Relaxed structures from a DFT study of these cases:
- Al on Ga's site with added F near the interface of amorphous Al2O3 on amorphous InGaZnO4
- Al on Ga's site near the interface of amorphous Al2O3 on amorphous InGaZnO4

They can include metastable forms and reference structures, such as a clean host or a free molecule. Learned potentials proposed many of the starting structures, and made any amorphous part.

A periodic cell (Al53FGa19In20O158Zn20, charge +1), relaxed in r2SCAN:
271
Lattice="11 0 0 0 11 0 0 0 25.6374" pbc="T T T"
O 7.578 9.485 0.232
O 0.279 9.923 0.249
Ga 8.3 3.756 0.311
In 2.579 3.959 0.493
Zn 6.94 0.256 0.672
Zn 3.546 0.545 0.675
O 5.713 7.191 0.659
Ga 5.701 5.306 1.078
O 8.982 5.329 1.093
In 3.587 7.519 1.076
O 1.398 7.724 1.136
In 9.416 9.092 1.06
O 5.856 3.232 1.18
In 10.958 6.148 1.162
O 3.846 5.392 1.326
O 3.101 2.211 1.637
O 9.087 2.66 1.601
Zn 10.99 2.9 1.632
O 3.359 9.815 1.593
O 0.422 0.98 1.746
Zn 1.482 9.648 1.833
O 0.942 4.472 2.179
O 5.843 0.289 2.359
O 9.659 7.547 2.545
O 8.813 10.598 2.482
Ga 5.814 2.121 2.578
O 6.415 5.558 2.866
Zn 8.471 5.813 2.949
Ga 10.387 0.31 3.091
O 4.331 7.706 3.086
Ga 2.866 2.031 3.429
Zn 8.868 2.873 3.499
O 0.42 9.735 3.49
In 4.313 9.885 3.476
O 1.07 6.721 3.708
O 7.173 2.098 3.832
O 4.615 2.692 3.905
Zn 5.011 4.701 3.971
Ga 1.351 4.878 3.962
Ga 10.76 7.992 3.972
In 7.404 10.928 4.138
O 2.956 0.372 4.155
O 9.394 4.543 4.24
Zn 2.892 7.129 4.244
In 6.073 7.326 4.278
O 1.671 3.012 4.375
O 10.122 1.472 4.495
O 6.058 9.389 4.472
O 3.23 5.203 4.57
O 7.969 6.887 4.997
Zn 1.637 10.21 4.996
O 2.972 8.834 5.115
Ga 5.748 2.432 5.506
O 6.2 4.242 5.536
O 8.775 10.072 5.512
Zn 0.129 2.961 5.648
O 10.703 8.152 5.782
O 0.86 4.906 5.878
O 6.632 0.916 5.96
In 8.336 4.974 5.95
O 5.119 6.832 6.127
In 2.797 4.045 6.348
In 9.793 0.559 6.505
O 4.17 2.385 6.622
In 8.705 8.226 6.579
Zn 0.331 6.533 6.72
O 0.867 10.777 6.687
In 3.903 8.292 6.903
O 9.731 2.657 7.028
Zn 2.726 0.933 7.086
O 1.517 2.552 7.18
O 4.222 10.408 7.226
Zn 5.745 5.404 7.32
O 9.456 6.289 7.365
O 1.776 7.642 7.595
In 6.428 10.788 7.652
O 7.458 4.451 7.789
O 7.11 8.775 7.827
Ga 0.85 9.277 7.795
O 4.007 4.579 8.038
O 8.468 0.426 8.165
In 8.085 2.557 8.521
Ga 4.41 2.647 8.569
O 10.186 9.083 8.601
O 6.086 1.882 8.67
In 0.253 3.039 8.795
Zn 8.626 5.48 8.995
O 4.238 8.316 9.004
O 3.325 1.14 9.08
Ga 3.926 10.239 9.103
O 2.046 9.754 9.198
O 5.913 6.066 9.373
O 0.001 1.106 9.491
Zn 2.247 7.711 9.596
O 9.452 3.791 9.668
In 6.34 8.103 9.655
Ga 4.331 5.277 9.808
O 5.715 10.366 9.766
O 1.661 4.032 9.975
In 9.411 10.975 10.036
Ga 10.018 7.979 10.095
Zn 1.645 0.401 10.187
O 8.435 6.991 10.198
O 4.425 3.478 10.347
O 0.524 7.022 10.43
Zn 6.129 1.175 10.549
O 8.049 1.517 10.574
O 3.303 6.497 10.763
Ga 2.803 3.092 11.191
O 9.357 9.319 11.26
In 1.028 5.331 11.592
F 0.836 10.12 11.586
O 2.163 1.484 11.686
In 9.111 2.828 11.764
O 5.843 8.345 11.826
Al 4.182 7.607 11.861
O 3.36 9.22 11.898
Zn 8.187 6.323 12.018
O 5.196 1.142 12.205
O 10.887 3.655 12.265
O 8.031 4.542 12.408
Zn 4.961 10.261 12.436
O 2.678 4.316 12.54
O 10.049 1.062 12.742
Ga 0.869 1.333 12.979
O 4.927 6.309 13.045
Ga 9.715 9.056 13.057
Ga 1.935 9.422 13.073
O 8.291 7.76 13.282
O 0.445 8.309 13.404
O 3.77 7.175 13.521
Ga 5.898 1.982 13.644
O 0.328 5.682 13.582
O 7.744 2.179 13.717
Zn 4.078 4.598 13.732
Ga 6.551 8.237 13.719
O 5.796 3.779 13.984
O 6.182 10.039 14.028
O 1.485 10.918 13.997
Al 0 4.02 14.079
Al 7.67 4.053 14.078
O 0.945 2.55 14.313
Al 0.552 7.018 14.628
O 9.464 9.968 14.598
In 9.293 1.095 14.786
O 9.373 3.765 14.847
O 2.966 9.117 14.884
O 7.431 5.58 15.045
O 5.285 1.392 15.329
O 5.718 7.594 15.321
Al 3.641 7.504 15.387
O 4.092 5.684 15.522
O 1.958 6.731 15.578
Al 6.158 10.866 15.613
O 10.174 7.241 15.663
Al 1.975 10.407 15.658
O 3.075 3.407 15.763
Al 5.809 5.705 15.876
Al 1.384 2.506 16.049
O 0.642 4.278 16.037
Al 2.41 5.051 16.111
Al 8.602 6.498 16.09
Al 9.803 8.99 16.061
O 7.78 0.306 16.184
O 2.257 1.003 16.301
Al 4.596 2.73 16.385
O 8.168 8.265 16.382
O 0.451 9.659 16.359
O 10.529 1.873 16.467
Al 9.792 3.564 16.674
O 5.762 4.064 16.755
O 5.492 9.747 16.792
Al 6.506 8.232 16.954
O 8.071 2.779 17.244
O 8.905 5.128 17.2
O 3.884 7.684 17.3
O 6.651 6.385 17.395
Al 7.272 4.287 17.643
O 2.71 10.136 17.614
Al 7.873 1.119 17.759
O 4.291 1.937 17.913
O 2.462 5.229 17.865
Al 4.176 9.315 17.878
O 1.53 2.597 18.036
Al 2.621 1.063 18.127
Al 0.956 9.578 18.069
Al 2.708 6.877 18.382
O 10.306 3.509 18.499
O 6.468 0.516 18.649
Al 10.874 1.782 18.622
O 1.351 7.949 18.571
O 10.17 9.096 18.567
O 9.312 0.792 18.73
Al 1.125 4.3 18.672
O 6.715 8.502 18.729
O 0.881 0.208 18.811
O 0.094 5.747 18.913
Al 9.436 5.043 19.23
Al 7.188 6.786 19.164
O 7.459 4.724 19.347
O 8.922 6.834 19.341
Al 10.672 7.441 19.29
Al 5.107 1.509 19.466
O 4.528 9.341 19.647
Al 9.459 10.299 19.662
Al 6.365 9.969 19.812
O 3.332 0.874 19.862
O 3.453 6.731 19.969
O 0.444 1.92 20.428
O 1.871 4.239 20.357
O 5.939 6.383 20.363
O 5.975 2.796 20.455
O 7.978 10.181 20.524
Al 0.965 0.203 20.71
Al 6.145 4.616 20.799
Al 4.837 7.758 20.765
O 5.55 0.351 20.884
O 2.054 9.762 20.852
O 9.761 4.706 20.955
O 0.094 7.482 21.017
Al 3.744 10.475 20.957
Al 2.941 5.467 21.084
O 10.435 10.38 21.083
Al 1.287 2.988 21.485
O 6.192 8.778 21.467
O 4.374 4.57 21.646
Al 6.59 1.654 21.822
Al 0.048 5.782 21.823
Al 1.653 8.178 21.784
O 3.603 8.252 22.018
O 1.816 6.284 22.169
Al 7.584 9.613 22.151
O 8.258 2.338 22.254
O 7.181 4.853 22.31
Al 8.862 4.188 22.399
O 0.991 0.49 22.526
O 2.692 2.455 22.501
O 0.434 3.974 22.642
O 3.858 10.933 22.767
Al 4.141 3.365 22.924
Al 10.602 10.252 22.873
O 6.979 0.102 23.013
O 9.059 9.082 22.997
O 5.606 2.393 23.133
O 9.785 5.938 23.106
Al 2.46 0.857 23.31
O 0.765 8.875 23.282
O 5.024 6.446 23.604
Al 4.145 7.917 23.642
Al 6.578 5.765 23.714
Al 5.342 10.836 23.749
Al 9.281 7.466 23.77
Al 8.701 1.723 23.875
O 9.998 0.535 24.193
O 9.31 3.541 24.209
O 7.58 7.172 24.195
Al 0.097 3.944 24.335
O 5.361 9.13 24.259
O 4.063 3.483 24.69
O 2.83 8.057 24.772
O 2.142 0.536 24.97
Al 5.714 2.649 25.026
Al 1.047 8.406 25.017
O 6.697 4.614 25.102
O 5.195 0.815 25.239
O 7.5 1.954 25.184
O 1 5.157 25.215
O 10.271 7.672 25.236
Al 6.564 8.229 25.206
O 0.586 2.585 25.346
Al 0.439 0.753 25.508

A periodic cell (Al53FGa19In20O158Zn20, charge +1), relaxed in r2SCAN:
271
Lattice="11 0 0 0 11 0 0 0 25.6374" pbc="T T T"
O 7.587 9.489 0.24
O 0.292 9.923 0.246
Ga 8.316 3.773 0.32
In 2.593 3.969 0.507
Zn 6.957 0.263 0.69
Zn 3.558 0.56 0.69
O 5.738 7.191 0.691
Ga 5.711 5.307 1.11
O 8.981 5.346 1.121
In 3.603 7.53 1.094
O 1.409 7.729 1.142
In 9.427 9.096 1.065
O 5.862 3.249 1.186
In 10.966 6.153 1.175
O 3.855 5.406 1.332
O 9.109 2.685 1.612
Zn 0.018 2.905 1.644
O 3.368 9.83 1.612
O 0.433 0.981 1.743
O 3.119 2.222 1.665
Zn 1.488 9.652 1.84
O 0.955 4.489 2.19
O 5.862 0.319 2.381
O 8.819 10.621 2.467
Ga 5.824 2.154 2.594
O 9.672 7.559 2.559
O 6.417 5.554 2.916
Zn 8.48 5.833 2.989
Ga 10.396 0.316 3.091
O 4.343 7.722 3.108
Ga 2.884 2.055 3.462
Zn 8.886 2.905 3.51
O 0.431 9.745 3.502
In 4.307 9.902 3.501
O 1.092 6.738 3.722
O 7.181 2.152 3.847
O 4.637 2.736 3.927
Ga 1.376 4.897 3.981
Ga 10.772 7.999 3.989
Zn 5.038 4.732 4.054
In 7.411 10.948 4.128
O 2.96 0.395 4.195
O 9.402 4.566 4.279
Zn 2.913 7.141 4.28
In 6.084 7.356 4.319
O 1.663 3.035 4.372
O 10.13 1.495 4.479
O 6.057 9.418 4.489
O 3.245 5.214 4.597
O 7.978 6.906 5.026
Zn 1.632 10.215 5.032
O 2.983 8.852 5.146
Ga 5.753 2.439 5.529
O 8.802 10.077 5.473
Zn 0.144 2.989 5.652
O 6.237 4.256 5.678
O 10.713 8.153 5.798
O 6.667 0.936 5.949
O 0.89 4.939 5.915
In 8.389 5.017 6.017
O 5.098 6.824 6.146
In 2.813 4.079 6.41
In 9.787 0.586 6.467
O 4.177 2.38 6.6
In 8.72 8.261 6.612
O 0.824 10.782 6.699
Zn 0.385 6.574 6.778
In 3.933 8.327 6.933
O 9.723 2.691 7.011
Zn 2.781 0.954 7.06
O 1.517 2.526 7.16
O 4.237 10.45 7.239
Zn 5.736 5.399 7.404
O 9.508 6.318 7.369
In 6.432 10.824 7.639
O 1.782 7.72 7.673
O 7.056 8.81 7.756
O 7.573 4.599 7.931
Ga 0.817 9.332 7.874
O 8.473 0.448 8.132
O 4.022 4.548 8.066
In 8.084 2.58 8.516
O 6.099 1.935 8.649
Ga 4.428 2.745 8.579
O 10.146 9.052 8.649
In 0.27 2.982 8.791
O 4.266 8.411 9.039
O 3.372 1.219 9.099
Zn 8.986 5.513 9.136
Ga 3.971 10.33 9.132
O 5.788 6.147 9.228
O 2.077 9.905 9.176
O 10.976 1.059 9.541
Zn 2.405 7.851 9.618
In 6.363 8.15 9.645
O 9.467 3.665 9.686
O 5.769 10.419 9.775
O 1.692 3.873 9.994
In 9.355 10.899 9.988
Zn 1.694 0.516 10.116
O 10.652 6.164 10.11
Ga 4.528 5.311 10.247
O 8.201 7.138 10.191
Ga 10.033 7.902 10.191
O 4.5 3.446 10.408
Zn 6.124 1.253 10.56
O 8.054 1.468 10.59
O 3.104 6.488 10.769
F 0.872 8.237 10.819
Ga 2.857 3.016 11.21
O 9.54 9.346 11.329
In 1.022 5.29 11.498
O 2.176 1.4 11.704
In 9.145 2.776 11.772
O 3.378 9.257 11.812
O 5.31 5.947 11.94
Zn 7.587 6.291 11.904
Al 4.185 7.496 11.957
O 5.804 8.415 11.971
O 5.181 1.184 12.211
O 10.945 3.568 12.272
O 8.108 4.535 12.373
Zn 4.96 10.285 12.393
O 2.764 4.299 12.517
O 10.086 1.012 12.78
Ga 0.908 1.249 13.024
Ga 9.738 8.94 13.115
O 8.267 7.71 13.245
Ga 2.233 9.067 13.272
Zn 4.316 4.957 13.386
O 3.351 7.307 13.473
O 0.496 8.28 13.47
Ga 5.884 2.035 13.645
O 0.464 5.615 13.555
O 7.744 2.183 13.725
Ga 6.641 8.398 13.749
O 5.83 3.856 13.937
O 1.528 10.73 13.861
Al 7.727 4.062 14.036
O 6.215 10.162 14.046
Al 0.056 3.977 14.065
O 1.016 2.499 14.317
Al 0.595 6.941 14.631
O 9.456 9.92 14.62
In 9.27 1.05 14.788
O 9.414 3.766 14.821
O 7.449 5.554 15.04
O 3.079 9.195 15.056
O 5.724 7.586 15.232
O 5.299 1.45 15.34
O 4.12 5.67 15.341
Al 3.635 7.484 15.297
O 10.195 7.207 15.642
Al 1.928 10.419 15.603
Al 6.155 10.918 15.644
O 1.962 6.735 15.673
O 3.064 3.382 15.834
Al 5.815 5.685 15.832
O 0.655 4.261 16.02
Al 1.405 2.5 16.072
Al 2.447 5.032 16.07
Al 8.621 6.479 16.052
Al 9.827 8.953 16.075
O 7.788 0.316 16.207
O 2.238 0.969 16.295
O 10.529 1.864 16.449
Al 4.588 2.742 16.406
O 8.178 8.232 16.369
O 0.466 9.656 16.363
Al 9.803 3.558 16.652
O 5.746 4.079 16.754
O 5.515 9.743 16.785
Al 6.505 8.214 16.927
O 8.072 2.793 17.239
O 8.922 5.129 17.191
O 3.937 7.652 17.278
O 6.642 6.375 17.369
Al 7.274 4.307 17.62
O 2.732 10.149 17.707
Al 7.884 1.136 17.772
O 2.494 5.207 17.842
O 4.295 1.913 17.921
Al 4.189 9.293 17.853
O 1.535 2.57 18.045
Al 2.632 1.033 18.137
Al 0.988 9.578 18.071
Al 2.728 6.866 18.335
O 10.321 3.507 18.486
Al 10.883 1.78 18.639
O 1.362 7.934 18.551
O 10.18 9.089 18.552
O 6.479 0.522 18.652
O 9.319 0.803 18.745
Al 1.156 4.287 18.654
O 6.733 8.492 18.711
O 0.867 0.199 18.828
O 0.118 5.732 18.925
Al 7.197 6.78 19.144
Al 9.446 5.03 19.218
O 7.466 4.729 19.332
O 8.94 6.824 19.328
Al 10.688 7.435 19.263
Al 5.113 1.508 19.475
O 4.551 9.337 19.64
Al 9.478 10.296 19.657
Al 6.38 9.962 19.795
O 3.328 0.889 19.892
O 3.458 6.732 19.942
O 1.89 4.228 20.346
O 0.448 1.917 20.445
O 5.949 6.382 20.351
O 5.984 2.798 20.462
O 7.993 10.168 20.516
Al 0.982 0.199 20.716
Al 4.846 7.76 20.747
Al 6.154 4.619 20.795
O 5.562 0.348 20.884
O 2.075 9.755 20.857
O 9.761 4.699 20.951
O 0.109 7.475 21
Al 3.764 10.477 20.953
Al 2.955 5.467 21.056
O 10.452 10.364 21.084
Al 1.306 2.988 21.486
O 6.202 8.771 21.468
O 4.38 4.577 21.648
Al 6.595 1.653 21.829
Al 0.049 5.768 21.818
Al 1.676 8.182 21.783
O 3.616 8.224 22.02
O 1.815 6.283 22.139
Al 7.591 9.612 22.146
O 8.264 2.34 22.264
O 7.186 4.857 22.311
Al 8.862 4.184 22.4
O 1.008 0.476 22.534
O 2.702 2.456 22.511
O 0.451 3.983 22.639
O 3.874 10.925 22.772
Al 4.15 3.374 22.931
Al 10.613 10.248 22.876
O 6.985 0.1 23.014
O 9.067 9.082 22.998
O 5.616 2.4 23.14
O 9.791 5.947 23.096
Al 2.478 0.853 23.314
O 0.773 8.86 23.28
O 5.033 6.437 23.637
Al 4.16 7.91 23.648
Al 6.59 5.763 23.725
Al 9.289 7.469 23.776
Al 5.354 10.83 23.763
Al 8.713 1.727 23.886
O 10.01 0.538 24.195
O 9.325 3.549 24.212
O 7.591 7.171 24.206
Al 0.114 3.945 24.336
O 5.373 9.123 24.27
O 4.072 3.486 24.7
O 2.844 8.059 24.779
O 2.16 0.541 24.977
Al 5.728 2.656 25.033
Al 1.06 8.403 25.022
O 6.717 4.614 25.111
O 5.21 0.818 25.249
O 7.515 1.96 25.197
O 1.007 5.162 25.22
O 10.28 7.671 25.242
Al 6.576 8.225 25.221
O 0.601 2.587 25.349
Al 0.454 0.755 25.509

A periodic cell (Al53FGa19In20O158Zn20, charge +1), relaxed in r2SCAN:
271
Lattice="11 0 0 0 11 0 0 0 25.6374" pbc="T T T"
Ga 8.299 3.686 0.318
O 7.615 9.444 0.269
O 0.297 9.902 0.299
In 2.596 3.899 0.502
Zn 6.904 0.202 0.61
Zn 3.602 0.464 0.673
O 5.75 7.142 0.684
Ga 5.72 5.255 1.083
O 9.013 5.252 1.085
In 10.971 6.103 1.101
In 3.587 7.459 1.087
O 1.396 7.676 1.126
In 9.443 9.032 1.125
O 5.9 3.18 1.191
O 3.87 5.337 1.319
O 3.127 2.148 1.622
O 9.063 2.603 1.642
O 3.374 9.732 1.562
Zn 10.961 2.868 1.672
O 0.439 0.961 1.812
Zn 1.518 9.58 1.871
O 5.739 0.207 2.218
O 0.93 4.448 2.164
Ga 5.78 1.999 2.54
O 9.715 7.42 2.589
O 8.905 10.473 2.608
O 6.486 5.457 2.879
Zn 8.564 5.647 2.958
O 4.358 7.654 3.058
Ga 10.473 0.235 3.18
Ga 2.841 1.906 3.401
In 4.372 9.801 3.441
Zn 8.771 2.734 3.529
O 0.485 9.644 3.541
O 1.27 6.714 3.746
O 7.122 1.874 3.836
O 4.606 2.559 3.885
Ga 1.442 4.852 3.902
Zn 5.105 4.562 4.006
Ga 10.865 7.869 3.985
O 2.931 0.225 4.085
In 6.191 7.255 4.146
O 1.631 2.909 4.325
O 9.374 4.371 4.311
O 6.182 9.289 4.314
In 7.535 10.799 4.256
Zn 3.121 7.016 4.417
O 3.278 5.007 4.49
O 10.068 1.358 4.592
Zn 1.746 9.98 5.047
O 7.96 6.784 5.174
O 3.167 8.754 5.293
Ga 5.677 2.153 5.476
Zn 10.969 3 5.5
O 6.275 3.941 5.558
O 0.882 4.849 5.806
O 4.997 6.621 5.761
O 10.739 8.033 5.783
O 8.786 10.004 5.763
O 6.564 0.666 6.008
In 8.373 4.869 6.062
In 2.761 3.816 6.208
O 3.999 1.991 6.458
In 9.801 0.527 6.691
Zn 0.448 6.469 6.723
In 8.768 8.126 6.733
O 0.888 10.673 6.711
Zn 2.458 0.854 7.048
O 9.571 2.701 7.011
Zn 5.659 5.194 7.02
O 1.341 2.516 7.126
In 4.06 7.936 7.092
O 9.584 6.132 7.411
O 1.874 7.628 7.653
O 4.457 9.87 7.706
O 4.104 4.17 7.802
In 6.457 10.646 7.811
O 7.379 4.546 7.948
Ga 0.875 9.206 7.872
O 7.136 8.666 8.111
O 8.452 0.436 8.369
Ga 4.312 2.4 8.4
O 10.138 8.901 8.44
O 6.027 1.737 8.534
In 7.954 2.587 8.531
O 5.119 6.44 8.456
In 0.132 3.137 8.664
O 3.182 0.966 8.907
Zn 8.75 5.502 9.058
O 2.353 5.42 9.292
O 10.889 1.2 9.439
O 1.83 9.71 9.43
Ga 3.809 10.069 9.464
Ga 4.235 5.151 9.61
O 9.438 3.788 9.696
Zn 1.971 7.482 9.678
O 1.569 4.29 9.847
In 6.191 7.712 9.781
O 4.011 8.236 9.923
Zn 1.583 0.578 10.012
Ga 9.87 8.015 10.04
O 4.406 3.275 10.18
O 8.26 7.002 10.228
O 5.379 10.683 10.321
In 9.297 0.254 10.357
O 0.166 6.81 10.378
Zn 5.886 1.553 10.583
O 7.828 1.767 10.661
O 4.878 6.058 11.124
O 9.688 9.441 11.255
O 2.054 1.527 11.595
F 2.384 7.062 11.633
Ga 3.373 2.793 11.676
In 9.098 3.009 11.747
In 1.04 5.297 11.687
Al 4.139 7.752 11.746
O 5.932 8.36 11.902
O 3.387 9.488 12.042
Zn 8.2 6.54 12.143
O 4.847 1.695 12.341
O 10.97 3.572 12.316
Zn 5.053 10.486 12.281
O 8.178 4.736 12.435
O 9.991 1.048 12.529
O 2.862 4.331 12.485
Ga 0.808 1.406 12.937
Zn 4.426 5.348 13.08
Ga 9.797 9.179 13.104
O 8.326 8.011 13.31
Ga 2.137 9.359 13.309
O 0.506 8.383 13.393
O 4.071 7.252 13.46
O 0.216 5.696 13.587
O 7.656 2.348 13.682
Ga 5.798 2.37 13.745
Ga 6.518 8.466 13.691
O 5.845 4.21 13.915
O 1.409 10.925 13.928
O 6.144 10.292 13.952
Al 7.747 4.221 14.068
Al 0.023 4.035 14.161
O 0.92 2.518 14.347
Al 0.535 7.05 14.599
O 9.536 10.141 14.624
In 9.229 1.25 14.803
O 9.378 3.703 14.856
O 7.568 5.713 15.045
O 3.001 9.217 14.991
Al 3.728 7.534 15.237
O 5.837 7.705 15.291
O 5.283 1.606 15.355
O 2.012 6.766 15.421
Al 6.117 0.036 15.578
O 4.173 5.785 15.559
O 10.198 7.349 15.673
Al 1.941 10.509 15.664
O 3.06 3.467 15.818
Al 5.885 5.749 15.795
O 0.633 4.326 15.995
Al 2.518 5.139 16.044
Al 1.414 2.574 16.086
Al 9.844 9.104 16.073
O 7.745 0.444 16.158
Al 8.623 6.628 16.194
O 2.29 1.069 16.303
O 8.227 8.417 16.441
O 0.481 9.746 16.393
O 10.547 1.919 16.509
Al 4.575 2.868 16.461
Al 9.821 3.608 16.714
O 5.826 4.138 16.731
O 5.508 9.864 16.749
Al 6.535 8.341 16.923
O 8.965 5.181 17.204
O 8.105 2.846 17.28
O 6.766 6.462 17.344
O 3.931 7.762 17.275
Al 7.317 4.366 17.641
O 2.74 10.224 17.664
Al 7.877 1.183 17.775
O 2.458 5.311 17.811
Al 4.206 9.384 17.852
O 4.302 2.027 17.958
O 1.55 2.651 18.047
Al 1.003 9.634 18.101
Al 2.64 1.117 18.152
Al 2.768 6.942 18.349
O 10.341 3.565 18.52
Al 10.889 1.83 18.637
O 1.391 7.991 18.56
O 10.222 9.15 18.595
O 6.475 0.569 18.656
O 9.32 0.835 18.735
Al 1.163 4.365 18.668
O 6.698 8.56 18.712
O 0.896 0.265 18.833
O 0.124 5.798 18.934
Al 7.211 6.853 19.149
Al 9.466 5.101 19.239
O 7.487 4.792 19.343
O 8.95 6.899 19.322
Al 10.714 7.494 19.297
Al 5.127 1.567 19.49
O 4.539 9.398 19.645
Al 9.481 10.345 19.671
Al 6.371 10.02 19.815
O 3.347 0.936 19.887
O 3.484 6.763 19.95
O 1.911 4.269 20.347
O 0.454 1.959 20.445
O 5.969 6.434 20.356
O 6.018 2.845 20.455
O 7.993 10.198 20.513
Al 0.972 0.243 20.731
Al 6.18 4.665 20.801
Al 4.851 7.802 20.752
O 5.573 0.402 20.894
O 2.066 9.793 20.855
Al 3.749 10.52 20.948
O 9.778 4.751 20.959
O 0.115 7.523 21.029
Al 2.971 5.505 21.073
O 10.44 10.424 21.104
Al 1.322 3.023 21.482
O 6.196 8.823 21.469
O 4.4 4.604 21.642
Al 6.622 1.693 21.821
Al 0.065 5.815 21.829
Al 1.676 8.205 21.796
O 3.619 8.249 22.026
Al 7.611 9.629 22.142
O 8.296 2.346 22.248
O 1.833 6.3 22.162
O 7.216 4.871 22.312
Al 8.901 4.203 22.408
O 1.014 0.51 22.542
O 2.715 2.479 22.51
O 0.437 3.975 22.641
O 3.869 10.94 22.757
Al 4.167 3.396 22.922
Al 10.624 10.266 22.89
O 7.009 0.113 23.012
O 9.074 9.082 22.994
O 5.642 2.438 23.121
O 9.807 5.951 23.116
Al 2.483 0.875 23.328
O 0.787 8.892 23.301
O 5.045 6.433 23.626
Al 6.6 5.75 23.731
Al 4.162 7.901 23.651
Al 5.362 10.809 23.714
Al 9.288 7.474 23.777
Al 8.727 1.706 23.865
O 10.02 0.519 24.21
O 9.334 3.523 24.216
O 7.598 7.157 24.212
Al 0.122 3.897 24.339
O 5.388 9.114 24.27
O 4.082 3.471 24.692
O 2.844 8.031 24.776
O 2.161 0.521 24.984
Al 5.732 2.639 25.012
Al 1.067 8.404 25.031
O 6.708 4.576 25.103
O 5.204 0.81 25.179
O 7.522 1.93 25.173
O 1.042 5.111 25.195
O 10.276 7.667 25.246
Al 6.58 8.202 25.232
O 0.584 2.552 25.387
Al 0.467 0.723 25.553
